Relaxed structures: amorphous SiO2/HfO2 with an oxide layer of 75% Zr and 25% Te

Each slab has the added oxide between SiO2 below and HfO2 above. Learned potentials melted, quenched and relaxed it. DFT then relaxed only its middle, for up to 12 steps.

A slab (Hf24O112Si24Te2Zr6), relaxed in r2SCAN:
168
Lattice="10.5 0 0 0 10.5 0 0 0 29" pbc="T T F"
O 1.223 1.496 5.204
O 0.797 4.043 5.197
O 8.543 4.627 5.173
O 10.306 6.548 5.194
O 5.775 4.204 5.433
O 3.434 2.932 5.488
O 0.224 9.252 5.532
Si 10.056 5 5.677
Si 1.808 2.898 5.812
Si 1.114 0.074 5.985
Si 7.151 4.893 5.996
O 6.842 6.506 6.029
O 2.092 7.518 6.025
O 2.669 10.062 6.038
Si 0.482 7.724 6.077
O 4.549 8.046 6.335
Si 4.738 3.371 6.391
Si 3.081 8.616 6.672
Si 5.918 7.465 6.966
O 5.706 2.26 7.161
O 10.038 4.964 7.308
O 0.391 0.531 7.353
O 1.788 3.089 7.45
O 7.397 4.171 7.443
O 6.677 8.809 7.447
O 8.363 1.619 7.538
O 4.088 4.281 7.587
O 0.072 7.45 7.652
Si 7.131 2.637 7.928
Si 9.507 0.617 8.161
O 2.691 8.867 8.238
Si 2.647 4.184 8.322
O 1.87 5.605 8.312
Si 0.286 5.98 8.333
O 5.611 6.534 8.258
O 8.942 9.605 8.265
Si 7.537 9.067 8.793
O 4.377 0.319 9.316
O 6.515 2.193 9.38
O 7.657 7.561 9.43
O 9.947 1.363 9.494
Si 6.596 6.33 9.581
Si 3.205 9.687 9.567
O 6.833 10.09 9.815
O 2.743 3.724 9.882
O 10.366 6.186 9.878
Si 5.791 0.845 9.99
O 7.265 4.925 10.091
O 1.904 10.336 10.263
O 3.859 8.596 10.579
O 5.725 6.774 10.921
Si 9.799 1.792 11.025
O 8.27 2.36 11.172
O 0.187 3.072 11.41
Si 7.688 3.89 11.391
O 3.188 6.188 11.422
Si 10.371 6.949 11.354
O 5.54 1.181 11.535
Si 4.272 7.391 11.535
O 0.743 8.344 11.469
Te 3.348 4.249 11.646
Si 1.083 9.94 11.632
O 8.876 7.387 11.702
O 10.266 0.421 11.795
O 6.255 3.664 12.141
O 8.823 4.602 12.243
O 0.42 5.834 12.399
Zr 7.131 7.68 12.486
Si 10.477 4.236 12.59
Si 5.758 2.219 12.793
O 1.943 4.004 12.752
O 7.332 9.552 12.871
O 2.078 10.283 12.862
O 4.846 7.829 12.972
O 4.269 2.413 13.416
O 6.869 1.798 13.862
O 10.278 3.567 14.074
Zr 3.051 0.859 14.21
O 7.363 6.831 14.153
O 4.941 10.354 14.2
Hf 7.039 10.456 14.517
O 2.643 7.513 14.711
Te 4.499 5.193 14.94
O 1.693 2.014 15.03
Hf 4.312 8.594 15.126
Si 0.216 2.607 15.336
O 8.771 9.427 15.361
O 9.857 6.793 15.52
O 5.163 6.785 15.595
O 9.665 1.405 15.707
O 2.916 10.005 15.755
O 5.754 4.251 15.897
O 2.781 5.05 15.902
Zr 1.283 6.755 15.866
Zr 8.044 7.481 15.893
O 6.28 9.099 15.894
O 0.3 3.569 16.66
Zr 9.417 10.367 17.033
O 1.274 8.208 17.261
O 7.603 0.727 17.482
O 7.942 6.057 17.507
O 4.334 8.483 17.489
O 0.86 0.381 17.654
O 7.817 3.455 17.738
O 8.037 8.686 17.709
O 4.424 0.483 17.757
O 4.325 3.266 17.783
O 0.895 5.729 17.759
Hf 2.655 9.743 17.833
Hf 9.512 4.539 17.916
O 4.366 5.751 17.873
Hf 6.029 4.424 18.02
Zr 2.703 4.529 17.989
Hf 6.105 9.705 17.953
O 2.301 2.929 19.142
Hf 4.319 1.837 19.204
Hf 7.837 1.909 19.186
O 9.776 3.003 19.191
Hf 0.92 7.198 19.235
Hf 4.388 7.174 19.23
Hf 0.767 1.61 19.27
Hf 8.022 7.248 19.259
O 9.783 8.21 19.439
O 2.642 8.313 19.413
O 6.139 8.262 19.366
O 6.077 2.969 19.485
O 2.601 0.455 19.639
O 9.472 0.526 19.562
O 6.21 5.73 19.644
O 9.546 5.68 19.636
O 6.167 0.466 19.653
O 2.619 5.725 19.693
O 0.855 1.605 21.324
O 4.362 1.601 21.319
O 7.867 1.601 21.319
O 0.865 6.857 21.332
O 4.371 6.856 21.324
O 7.866 6.854 21.328
O 0.863 4.331 21.522
O 4.366 4.328 21.509
O 7.865 4.327 21.518
O 0.861 9.576 21.524
O 4.362 9.576 21.518
O 7.865 9.573 21.52
Hf 2.611 0.193 21.807
Hf 6.114 0.19 21.801
Hf 9.611 0.194 21.808
Hf 2.616 5.447 21.808
Hf 6.116 5.445 21.806
Hf 9.613 5.446 21.814
Hf 0.862 2.858 22.908
Hf 4.364 2.858 22.9
Hf 7.862 2.854 22.905
Hf 0.863 8.109 22.918
Hf 4.364 8.107 22.911
Hf 7.863 8.106 22.914
O 2.611 1.566 23.275
O 6.114 1.562 23.27
O 9.609 1.563 23.281
O 2.617 4.006 23.33
O 6.11 4.004 23.331
O 9.611 4.005 23.338
O 2.622 6.815 23.283
O 6.114 6.812 23.284
O 9.612 6.814 23.29
O 2.613 9.258 23.338
O 6.113 9.256 23.334
O 9.611 9.257 23.342

A slab (Hf24O112Si24Te2Zr6), relaxed in r2SCAN:
168
Lattice="10.5 0 0 0 10.5 0 0 0 29" pbc="T T F"
O 4.267 8.167 5.045
O 5.078 5.465 5.098
O 4.216 2.88 5.173
O 3.462 0.288 5.287
O 9.48 2.924 5.485
O 6.843 3.628 5.537
O 1.594 2.156 5.567
Si 5.203 6.975 5.724
O 1.657 8.867 5.684
Si 3.172 1.799 5.844
Si 5.261 3.991 5.798
O 6.788 7.422 5.826
Si 3.259 9.254 5.795
O 10.28 0.239 5.92
O 8.656 5.58 6.007
Si 0.085 1.847 6.116
Si 8.335 3.964 6.112
O 9.494 8.159 6.056
Si 0.212 9.227 6.407
Si 8.275 7.118 6.488
O 4.516 6.729 7.164
O 4.916 3.97 7.41
O 3.715 9.208 7.365
O 3.427 1.845 7.455
O 0.013 2.103 7.718
O 8.313 3.641 7.692
O 0.502 9.185 8.025
O 8.092 7.309 8.108
Si 3.869 7.798 8.163
Si 4.4 2.756 8.384
Si 9.313 2.744 8.586
O 2.362 7.375 8.591
O 5.733 1.923 8.778
O 8.369 1.434 8.922
Si 1.102 8.237 9.171
O 4.852 7.784 9.45
O 3.54 3.453 9.597
Si 8.764 7.016 9.58
O 10.327 7.384 9.589
Si 7.028 1.8 9.714
O 10.03 3.198 9.947
O 9.005 5.455 9.966
O 1.351 4.945 10.207
O 7.368 3.255 10.328
O 6.226 5.568 10.481
O 1.524 8.985 10.536
Si 10.294 4.652 10.574
Si 5.048 6.699 10.643
Si 2.851 4.506 10.651
O 3.672 5.889 10.792
O 7.943 7.775 10.753
O 6.758 0.762 10.874
Si 6.63 4.244 11.325
O 5.276 3.482 11.77
O 5.539 7.544 11.917
Si 7.098 7.971 12.145
Si 1.29 8.802 12.129
O 2.736 3.899 12.188
O 10.205 4.765 12.19
O 4.674 0.277 12.278
Si 6.295 0.369 12.347
O 0.804 7.326 12.625
O 7.077 9.5 12.612
O 7.521 4.412 12.68
O 0.165 9.838 12.691
O 2.756 9.052 12.778
O 2.246 1.084 13.143
O 9.676 2.416 13.25
Si 3.412 10.445 13.241
Te 4.14 3.183 13.283
O 7.678 7.232 13.431
O 6.739 1.329 13.557
Te 9.14 4.165 13.65
Zr 0.325 0.887 13.866
Si 0.726 6.902 14.196
O 4.88 4.592 14.269
O 1.566 5.573 14.551
O 9.762 6.741 14.845
O 3.966 10.449 14.771
O 1.377 8.167 15.031
O 9.317 0.37 15.357
O 2.776 3.023 15.382
Zr 7.996 7.552 15.361
Hf 7.132 1.041 15.497
O 7.88 3.042 15.529
O 1.388 0.566 15.631
O 6.799 9.404 15.678
O 5.383 2.177 15.865
O 6.879 6.087 15.911
O 3.938 7.877 15.866
Hf 3.323 1.26 16.132
Hf 5.899 4.206 16.06
O 0.043 3.753 16.282
Zr 1.875 4.577 16.268
Si 2.38 7.861 16.265
Zr 5.258 8.864 16.917
Hf 0.053 10.183 16.876
O 2.046 6.547 17.127
O 9.315 8.517 17.101
Zr 9.014 3.051 17.318
O 4.278 4.509 17.262
O 1.935 9.035 17.34
O 4.613 0.168 17.41
O 7.657 1.229 17.544
O 7.079 4.026 17.733
O 10.21 1.356 17.956
O 2.46 1.355 18.086
O 6.841 8.132 18.169
O 1.881 4.357 18.39
O 9.342 4.659 18.691
O 4.163 8.086 18.707
Hf 9.156 8.222 19.072
O 0.293 9.615 19.126
Hf 3.816 4.587 19.181
Zr 4.149 0.932 19.335
O 5.57 2.278 19.28
Hf 2.036 8.128 19.252
O 0.269 6.98 19.427
Hf 7.167 1.032 19.475
Hf 1.034 1.182 19.535
Hf 7.392 4.698 19.522
O 5.537 5.737 19.582
Hf 0.574 4.829 19.738
Hf 5.823 7.848 19.782
O 5.637 10.081 19.811
O 2.785 6.22 20.041
O 8.055 6.609 20.041
O 8.284 9.815 20.036
O 3.189 2.817 20.103
O 8.057 2.801 20.064
O 0.317 2.886 20.088
O 2.716 9.991 20.078
O 1.606 1.12 21.682
O 6.856 1.117 21.683
O 1.606 4.618 21.684
O 6.853 4.619 21.684
O 1.606 8.119 21.681
O 6.856 8.115 21.682
O 4.134 1.119 21.883
O 9.386 1.116 21.882
O 4.134 4.622 21.882
O 9.384 4.613 21.883
O 4.135 8.119 21.881
O 9.384 8.116 21.88
Hf 3.023 2.87 22.167
Hf 8.273 2.864 22.168
Hf 3.022 6.371 22.167
Hf 8.273 6.365 22.167
Hf 3.023 9.868 22.167
Hf 8.274 9.867 22.167
Hf 0.362 1.114 23.27
Hf 5.609 1.117 23.27
Hf 0.36 4.614 23.27
Hf 5.608 4.619 23.271
Hf 0.359 8.115 23.268
Hf 5.611 8.117 23.269
O 1.657 2.866 23.64
O 6.904 2.866 23.639
O 1.657 6.369 23.641
O 6.908 6.37 23.642
O 1.657 9.867 23.64
O 6.906 9.87 23.639
O 4.463 2.871 23.695
O 9.716 2.864 23.695
O 4.466 6.371 23.694
O 9.717 6.365 23.692
O 4.465 9.867 23.694
O 9.716 9.865 23.694

A slab (Hf24O112Si24Te2Zr6), relaxed in r2SCAN:
168
Lattice="10.5 0 0 0 10.5 0 0 0 29" pbc="T T F"
O 6.141 0.869 5.062
O 5.346 5.989 5.241
O 4.824 8.987 5.183
O 8.602 1.873 5.349
O 6.362 3.542 5.289
O 3.577 0.885 5.683
Si 7.016 2.098 5.689
Si 4.957 0.007 5.79
O 0.947 1.643 5.823
O 10.083 3.88 5.812
O 1.465 5.712 5.917
O 9.335 6.486 5.873
Si 5.143 7.518 5.85
Si 9.977 2.309 6.158
Si 5.979 4.816 6.219
O 6.708 7.78 6.331
Si 10.425 5.354 6.369
Si 2.174 0.802 6.503
O 1.809 9.721 6.475
Si 7.979 6.825 6.749
O 3.753 7.246 6.714
O 7.331 5.355 6.938
Si 2.366 6.455 7.068
O 6.782 2.084 7.302
O 5.356 10.391 7.388
O 5.014 4.557 7.499
O 1.222 7.476 7.613
O 9.706 1.882 7.705
Si 1.21 9.049 7.823
O 10.347 5.186 7.984
O 2.41 1.189 8.099
O 8.545 7.534 8.069
O 10.334 9.829 8.098
Si 6.513 0.741 8.159
O 2.702 5.34 8.195
O 7.905 10.429 8.178
Si 9.359 0.531 8.539
Si 4.13 4.897 8.816
Si 9.411 6.296 8.926
O 2.216 9.318 9.086
Si 2.557 0.351 9.496
O 8.098 5.511 9.518
O 5.26 5.723 9.65
O 6.185 1.127 9.695
O 3.522 3.762 9.873
O 9.335 0.996 10.075
O 10.283 6.93 10.111
Si 6.74 5.947 10.294
O 3.888 0.379 10.388
O 1.426 0.962 10.452
O 6.759 7.518 10.697
Si 5.375 0.615 10.993
Si 0 0.613 11.109
Si 2.733 3.874 11.302
O 1.092 3.908 11.403
O 10.371 9.559 11.421
O 6.889 5.094 11.661
O 5.949 9.763 11.653
O 3.377 5.176 12.008
Zr 0.035 7.676 11.971
O 4.437 7.656 12.012
Si 5.983 8.177 11.967
O 5.433 1.703 12.214
O 3.038 2.591 12.238
O 10.438 1.602 12.391
O 9.11 3.813 12.392
Si 0.11 3.226 12.538
O 1.892 7.243 12.477
Si 8.179 5.104 12.642
O 9.128 6.409 12.695
Si 3.373 6.643 12.677
Si 4.22 2.109 13.233
O 6.721 7.763 13.337
Te 1.949 10.35 13.849
O 0.224 9.003 13.859
O 0.668 3.442 14.039
O 3.691 0.821 14.077
O 7.366 4.989 14.075
O 3.807 6.416 14.249
O 4.509 3.293 14.311
O 2.565 9.07 15.046
Hf 7.029 6.993 15.136
O 1.172 0.769 15.32
Zr 3.728 4.707 15.52
O 8.934 2.789 15.674
Te 7.365 3.824 15.746
O 8.675 7.849 15.694
O 5.644 8.232 15.807
Zr 10.211 8.99 15.763
Zr 0.453 2.655 15.872
O 5.549 5.484 16.139
Zr 3.787 7.896 16.096
O 9.12 0.022 16.202
O 8.361 5.373 16.19
O 2.072 3.73 16.335
O 2.47 6.261 16.329
O 10.48 4.065 17.721
O 0.619 9.237 17.665
O 3.67 9.483 17.762
O 0.314 1.466 17.891
O 7.156 4.14 17.928
O 3.818 4.403 17.883
Hf 1.725 5.244 17.907
O 0.108 6.607 17.934
O 3.69 1.487 18.045
O 7.033 1.518 17.963
O 4.184 7.034 17.959
O 7.041 9.528 17.993
Zr 8.71 0.261 18.085
O 7.216 6.744 18.091
Hf 1.991 0.199 18.32
Hf 5.514 5.5 18.339
Hf 8.9 5.466 18.253
Hf 5.393 0.188 18.375
Hf 0.281 8.024 19.415
O 9.07 9.215 19.428
Hf 0.14 2.801 19.474
Hf 7.171 2.833 19.53
Hf 3.684 2.926 19.468
O 1.878 3.934 19.527
Hf 3.701 8.107 19.543
Hf 7.226 8.139 19.5
O 8.929 4.01 19.723
O 2.007 6.689 19.745
O 5.447 3.987 19.779
O 1.975 9.287 19.776
O 5.374 9.289 19.809
O 8.941 1.478 19.876
O 8.983 6.747 19.95
O 1.913 1.452 19.955
O 5.444 1.461 19.97
O 5.478 6.731 20.021
O 0.206 2.606 21.616
O 3.699 2.608 21.614
O 7.207 2.605 21.613
O 0.204 7.855 21.611
O 3.699 7.857 21.611
O 7.207 7.855 21.608
O 0.209 0.079 21.805
O 3.707 0.082 21.805
O 7.209 0.08 21.806
O 0.21 5.327 21.806
O 3.707 5.331 21.805
O 7.209 5.329 21.8
Hf 1.957 1.2 22.098
Hf 5.459 1.197 22.097
Hf 8.959 1.197 22.098
Hf 1.957 6.448 22.097
Hf 5.46 6.447 22.092
Hf 8.96 6.446 22.093
Hf 0.209 3.862 23.2
Hf 3.707 3.865 23.197
Hf 7.21 3.863 23.193
Hf 0.208 9.11 23.195
Hf 3.707 9.114 23.195
Hf 7.208 9.11 23.194
O 1.957 2.572 23.57
O 5.457 2.573 23.565
O 8.958 2.57 23.568
O 1.96 5.014 23.627
O 5.461 5.013 23.62
O 8.957 5.012 23.622
O 1.955 7.821 23.566
O 5.458 7.821 23.56
O 8.957 7.818 23.563
O 1.959 10.263 23.624
O 5.458 10.261 23.623
O 8.959 10.26 23.625

A slab (Hf24O112Si24Te2Zr6), relaxed in r2SCAN:
168
Lattice="10.5 0 0 0 10.5 0 0 0 29" pbc="T T F"
O 1.266 4.502 5.059
O 9.204 5.132 5.236
O 0.423 7.21 5.167
O 2.024 1.841 5.384
O 6.231 4.824 5.424
O 7.524 7.031 5.492
O 1.295 9.807 5.452
Si 0.225 5.643 5.623
O 9.134 9.117 5.607
O 6.347 9.361 5.574
O 3.734 3.728 5.768
Si 7.704 5.474 5.83
Si 2.143 3.384 5.888
Si 0.193 8.676 5.892
O 3.873 10.435 5.976
Si 2.305 0.413 6.118
Si 7.675 8.526 6.054
Si 4.957 4.532 6.452
Si 5.14 9.681 6.649
O 4.251 5.845 7.09
O 0.579 5.734 7.217
O 1.551 3.405 7.43
O 7.866 5.01 7.379
O 4.654 8.32 7.388
O 0.396 8.59 7.484
O 2.048 0.667 7.701
O 5.615 3.677 7.669
O 7.579 8.41 7.679
O 5.914 10.472 7.851
O 7.849 2.363 8.118
Si 7.139 3.821 8.198
Si 4.088 7.032 8.178
Si 1.022 4.642 8.341
O 2.556 7.418 8.528
O 10.243 1.179 8.67
Si 7.001 9.549 8.674
O 10.071 3.886 8.839
Si 1.189 8.236 8.832
Si 9.299 2.45 8.975
Si 1.249 0.712 9.073
O 7.837 0.085 9.607
O 4.766 6.647 9.585
O 1.332 9.668 9.627
O 7.065 4.282 9.728
O 1.951 4.568 9.685
O 0.338 7.221 9.775
O 6.317 8.661 9.82
O 1.932 1.82 10.024
O 8.789 2.318 10.522
Si 5.652 7.486 10.652
Si 2 3.27 10.768
Si 8.04 0.935 11.003
Si 10.475 6.951 11.328
Zr 7.742 4.893 11.401
O 9.654 5.525 11.391
O 6.715 6.513 11.375
O 3.354 3.299 11.679
O 0.78 3.36 11.785
O 9.435 8.049 11.828
O 9.136 0.119 11.871
O 4.891 8.18 11.896
O 6.825 1.307 12.011
O 1.327 6.861 12.223
Si 8.824 9.261 12.688
O 7.216 9.129 12.846
O 8.087 3.511 12.856
Si 3.729 2.888 13.211
Zr 10.141 4.15 13.21
Si 5.775 8.486 13.231
O 3.966 1.266 13.383
O 5.197 3.571 13.547
Si 2.035 6.656 13.689
Zr 6.702 2.293 13.815
O 3.598 6.32 13.767
O 8.944 5.555 14.098
O 9.586 9.372 14.089
O 4.84 9.452 14.118
O 1.243 5.275 14.178
O 6.09 7.225 14.163
O 2.627 3.191 14.331
Si 4.383 0.372 14.695
O 1.696 7.886 14.679
O 10.095 3.277 14.949
O 5.659 1.179 15.286
Zr 4.922 6.198 15.339
O 7.417 2.967 15.691
O 7.951 0.215 15.797
Te 1.63 4.123 15.782
Hf 8.685 4.647 15.797
O 3.309 0.07 15.884
Te 9.062 9.219 15.948
O 3.234 5.145 16.22
O 6.9 5.734 16.264
Hf 2.28 8.791 16.314
O 0.327 9.886 16.341
O 0.044 5.428 16.433
O 4.049 7.557 16.559
Zr 6.885 1.48 17.185
O 4.967 2.427 17.663
O 8.949 1.921 17.849
O 1.655 7.37 17.804
O 1.785 1.967 17.982
O 8.725 4.609 18.015
O 8.94 9.809 18.019
O 5.416 10.375 18.005
O 8.826 7.13 18.123
O 2.086 9.924 18.084
O 5.206 5.183 18.152
Hf 3.372 6.042 18.235
Zr 0.058 0.738 18.274
Hf 3.614 0.954 18.256
O 1.751 4.783 18.263
Hf 7.124 5.938 18.29
Hf 0.013 6.016 18.417
O 6.923 2.339 19.219
O 6.723 7.63 19.27
O 3.692 7.663 19.433
Hf 8.757 3.229 19.53
Hf 5.229 3.525 19.462
Hf 1.764 3.308 19.625
Hf 1.84 8.641 19.617
Hf 8.73 8.63 19.568
Hf 5.382 9.092 19.579
O 0.026 2.198 19.813
O 3.586 2.294 19.8
O 0.121 7.532 19.837
O 10.448 4.731 20.022
O 3.517 4.836 20.017
O 7.062 4.764 20.006
O 0.123 10.05 19.974
O 3.599 10.167 20.037
O 7.138 9.97 20.131
O 1.813 3.631 21.687
O 5.317 3.623 21.69
O 8.813 3.626 21.688
O 1.808 8.877 21.687
O 5.315 8.873 21.692
O 8.805 8.877 21.691
O 1.814 0.901 21.889
O 5.314 0.898 21.896
O 8.811 0.902 21.891
O 5.311 6.147 21.881
O 1.812 6.153 21.873
O 8.809 6.151 21.877
Hf 0.06 5.036 22.165
Hf 3.559 5.034 22.171
Hf 7.061 5.032 22.171
Hf 0.06 10.287 22.177
Hf 3.561 10.287 22.183
Hf 7.062 10.284 22.184
Hf 1.814 2.373 23.273
Hf 5.315 2.369 23.277
Hf 8.815 2.372 23.275
Hf 1.81 7.617 23.266
Hf 5.312 7.615 23.271
Hf 8.81 7.615 23.269
O 0.062 3.662 23.638
O 3.561 3.66 23.643
O 7.065 3.659 23.645
O 0.056 8.906 23.642
O 3.556 8.905 23.645
O 0.065 1.221 23.704
O 3.563 1.221 23.709
O 7.065 1.219 23.712
O 0.061 6.466 23.693
O 3.558 6.465 23.697
O 7.06 6.463 23.697
O 7.059 8.903 23.651

A slab (Hf24O112Si24Te2Zr6), relaxed in r2SCAN:
168
Lattice="10.5 0 0 0 10.5 0 0 0 30" pbc="T T F"
O 4.432 2.27 5.464
O 1.666 3.479 5.581
O 6.175 0.134 5.75
O 9.395 3.806 5.809
O 7.003 2.709 5.882
O 8.606 9.774 6.133
Si 5.783 1.675 6.191
Si 3.135 2.977 6.197
O 7.207 5.324 6.424
O 6.801 7.912 6.406
Si 0.353 3.848 6.533
Si 7.929 3.869 6.535
O 0.163 8.031 6.456
Si 7.053 9.508 6.576
O 0.58 0.2 6.69
O 3.737 4.37 6.762
O 2.503 6.864 6.909
Si 10.016 9.482 6.873
O 0.433 5.36 7.149
O 2.725 1.775 7.203
Si 6.63 6.561 7.311
Si 0.928 6.899 7.362
Si 3.577 5.791 7.508
O 5.041 6.431 7.6
Si 1.262 1.297 7.693
O 0.365 2.667 7.679
O 5.627 1.62 7.826
O 8.175 3.65 8.121
O 6.676 9.743 8.149
O 9.646 9.429 8.441
O 7.392 6.573 8.756
Si 6.426 0.661 8.883
O 2.892 5.455 8.94
O 0.65 7.372 8.918
O 1.536 0.612 9.121
O 7.923 1.244 9.146
Si 8.431 2.76 9.473
Si 10.214 8.541 9.654
O 9.975 2.7 9.909
O 5.545 0.335 10.168
Si 7.489 7.216 10.226
O 8.81 8.138 10.366
Si 2.776 5.13 10.522
Si 1.58 0.17 10.663
O 5.994 7.792 10.666
O 0.558 9.401 10.744
O 1.475 4.198 10.759
O 7.726 3.293 10.868
Si 0.472 2.973 11.142
O 3.043 6.645 11.135
O 3.059 10.143 11.062
O 7.837 6.077 11.308
Si 4.454 0.448 11.359
O 3.937 1.966 11.355
O 3.943 4.381 11.393
O 1.12 1.512 11.507
Te 4.828 6.759 11.938
O 10.017 3.533 12.334
Si 8.357 3.428 12.373
Si 4.14 3.124 12.453
O 5.201 0.149 12.744
Si 8.031 6.267 12.916
O 4.287 8.187 12.906
O 5.593 3.145 13.115
O 7.912 4.692 13.3
O 8.243 2.155 13.365
O 9.46 6.822 13.395
O 6.869 7.27 13.441
O 3.005 3.038 13.617
Zr 5.957 9.111 13.873
O 7.187 0.029 14.468
Zr 6.376 1.907 14.561
Hf 9.578 2.566 15.046
O 1.054 2.984 14.998
Si 9.969 6.849 14.957
Si 2.708 2.284 15.106
O 0.693 5.82 15.149
O 4.355 1.69 15.208
O 10.495 8.351 15.246
O 2.25 0.711 15.526
O 5.004 9.142 15.539
O 7.634 3.184 15.619
O 9.805 0.852 15.806
O 8.736 6.309 15.894
Zr 0.759 9.868 16.232
Zr 1.289 4.533 16.507
O 5.74 5.136 16.516
Zr 4.183 0.105 16.599
O 6.25 1.166 16.582
O 2.799 3.087 16.611
O 9.807 3.731 16.782
Hf 7.729 4.858 16.887
O 2.982 5.817 16.924
O 2.605 9.134 17.136
Te 7.535 10.362 17.067
Si 4.431 5.273 17.417
O 10.339 9.492 17.862
O 5.942 9.706 17.984
O 4.012 1.047 18.46
O 8.283 0.979 18.468
O 4.268 4.042 18.486
O 7.979 3.74 18.577
O 1.111 3.972 18.562
O 7.55 6.233 18.554
O 4.665 6.475 18.578
O 0.874 6.607 18.582
Hf 2.733 7.715 18.616
O 0.989 1.464 18.665
Hf 2.746 2.608 18.902
Hf 9.732 2.745 18.855
O 8.07 8.794 18.941
Zr 6.206 7.913 19.213
Hf 9.989 8.077 19.259
O 4.183 8.786 19.514
O 1.482 8.867 19.733
Hf 4.69 0.126 20.243
Hf 7.817 5.059 20.232
Hf 1.012 5.283 20.229
Hf 0.876 0.184 20.268
O 9.761 4.103 20.328
Hf 4.498 5.091 20.348
Hf 7.953 10.478 20.318
O 2.74 3.915 20.51
O 9.675 1.475 20.611
O 6.154 4.087 20.564
O 2.739 6.52 20.556
O 2.759 1.161 20.658
O 6.28 1.283 20.676
O 9.768 6.609 20.701
O 6.314 9.307 20.689
O 9.737 9.467 20.693
O 6.194 6.597 20.767
O 0.983 0.219 22.371
O 4.484 0.223 22.371
O 7.99 0.219 22.372
O 0.982 5.469 22.372
O 4.481 5.472 22.37
O 7.99 5.47 22.372
O 0.982 2.747 22.567
O 4.479 2.75 22.564
O 7.98 2.747 22.569
O 0.979 7.997 22.571
O 4.479 7.999 22.568
O 7.976 7.996 22.57
Hf 2.73 1.636 22.855
Hf 6.229 1.637 22.856
Hf 9.731 1.634 22.855
Hf 2.728 6.886 22.857
Hf 6.227 6.886 22.858
Hf 9.728 6.884 22.858
Hf 0.982 4.221 23.956
Hf 4.48 4.221 23.955
Hf 7.983 4.221 23.956
Hf 0.98 9.472 23.957
Hf 4.479 9.472 23.956
Hf 7.98 9.47 23.957
O 2.729 0.266 24.328
O 6.231 0.266 24.326
O 9.732 0.264 24.329
O 2.73 5.517 24.329
O 6.231 5.515 24.327
O 9.732 5.515 24.331
O 2.732 3.075 24.381
O 6.228 3.076 24.38
O 9.731 3.075 24.379
O 2.73 8.326 24.382
O 6.226 8.325 24.384
O 9.727 8.324 24.381
